Relaxed surfaces of CdAs2 (P41212)

Miller indices refer to the conventional cell with roughly a = 5.7 Å, c = 20.7 Å. A slab's termination, or an adsorbate's site, needn't be the most stable one. Unless it was free, the lattice is the bulk crystal's, which may come from another functional.

A (001) slab with H added as an adsorbate (16 As, 8 Cd and 1 H atoms, net moment 0.6 μB), relaxed in RPBE with the first 18 atoms held:
25
Lattice="5.7897 0 0 0 5.7897 0 0 0 33.4681" pbc="T T F"
As 4.563 1.575 5.991
Cd 0.659 3.436 6.398
As 3.036 2.753 7.497
As 5.723 5.76 7.563
As 4.005 4.63 8.891
Cd 2.105 0.777 9.143
Cd 5.064 3.765 11.234
As 1.221 1.852 11.479
As 0.16 0.089 12.803
As 3.056 2.862 12.865
As 4.12 1.102 14.191
Cd 2.171 4.981 14.43
Cd 4.981 2.171 16.538
As 1.102 4.12 16.777
As 2.862 3.056 18.103
As 0.089 0.16 18.165
As 1.852 1.221 19.49
Cd 3.765 5.064 19.734
Cd 0.767 1.994 21.886
As 4.763 3.979 21.95
H 3.538 3.37 22.94
As 5.563 5.637 23.53
As 2.254 2.656 24.025
Cd 3.2 0.238 24.764
As 1.153 4.381 25.281

A (001) slab with H added as an adsorbate (16 As, 8 Cd and 1 H atoms, net moment 0.3 μB), relaxed in RPBE with the first 18 atoms held:
25
Lattice="5.7897 0 0 0 5.7897 0 0 0 33.4681" pbc="T T F"
As 4.563 1.575 5.991
Cd 0.659 3.436 6.398
As 3.036 2.753 7.497
As 5.723 5.76 7.563
As 4.005 4.63 8.891
Cd 2.105 0.777 9.143
Cd 5.064 3.765 11.234
As 1.221 1.852 11.479
As 0.16 0.089 12.803
As 3.056 2.862 12.865
As 4.12 1.102 14.191
Cd 2.171 4.981 14.43
Cd 4.981 2.171 16.538
As 1.102 4.12 16.777
As 2.862 3.056 18.103
As 0.089 0.16 18.165
As 1.852 1.221 19.49
Cd 3.765 5.064 19.734
Cd 0.576 2.387 21.573
As 4.139 3.747 22.106
H 5.681 0.43 23.252
As 2.193 2.671 23.725
As 4.913 5.104 23.995
Cd 2.459 0.301 24.891
As 0.918 3.977 25.372

A (001) slab with H added as an adsorbate (16 As, 8 Cd and 1 H atoms, net moment 1 μB), relaxed in RPBE with the first 18 atoms held:
25
Lattice="5.7897 0 0 0 5.7897 0 0 0 33.4681" pbc="T T F"
As 4.563 1.575 5.991
Cd 0.659 3.436 6.398
As 3.036 2.753 7.497
As 5.723 5.76 7.563
As 4.005 4.63 8.891
Cd 2.105 0.777 9.143
Cd 5.064 3.765 11.234
As 1.221 1.852 11.479
As 0.16 0.089 12.803
As 3.056 2.862 12.865
As 4.12 1.102 14.191
Cd 2.171 4.981 14.43
Cd 4.981 2.171 16.538
As 1.102 4.12 16.777
As 2.862 3.056 18.103
As 0.089 0.16 18.165
As 1.852 1.221 19.49
Cd 3.765 5.064 19.734
Cd 0.82 2.105 21.852
As 4.679 4.033 22.07
As 5.677 0.013 23.466
As 2.819 3.074 23.455
As 1.84 4.969 24.661
Cd 3.829 1.265 25.323
H 4.285 1.342 26.973

A (001) slab (16 As and 8 Cd atoms), relaxed in RPBE with the first 18 atoms held:
24
Lattice="5.7897 0 0 0 5.7897 0 0 0 33.4681" pbc="T T F"
As 4.563 1.575 5.991
Cd 0.659 3.436 6.398
As 3.036 2.753 7.497
As 5.723 5.76 7.563
As 4.005 4.63 8.891
Cd 2.105 0.777 9.143
Cd 5.064 3.765 11.234
As 1.221 1.852 11.479
As 0.16 0.089 12.803
As 3.056 2.862 12.865
As 4.12 1.102 14.191
Cd 2.171 4.981 14.43
Cd 4.981 2.171 16.538
As 1.102 4.12 16.777
As 2.862 3.056 18.103
As 0.089 0.16 18.165
As 1.852 1.221 19.49
Cd 3.765 5.064 19.734
Cd 0.777 2.108 21.823
As 4.628 4.005 22.077
As 5.76 5.725 23.402
As 2.75 3.036 23.469
Cd 3.433 0.659 24.565
As 1.571 4.562 24.973
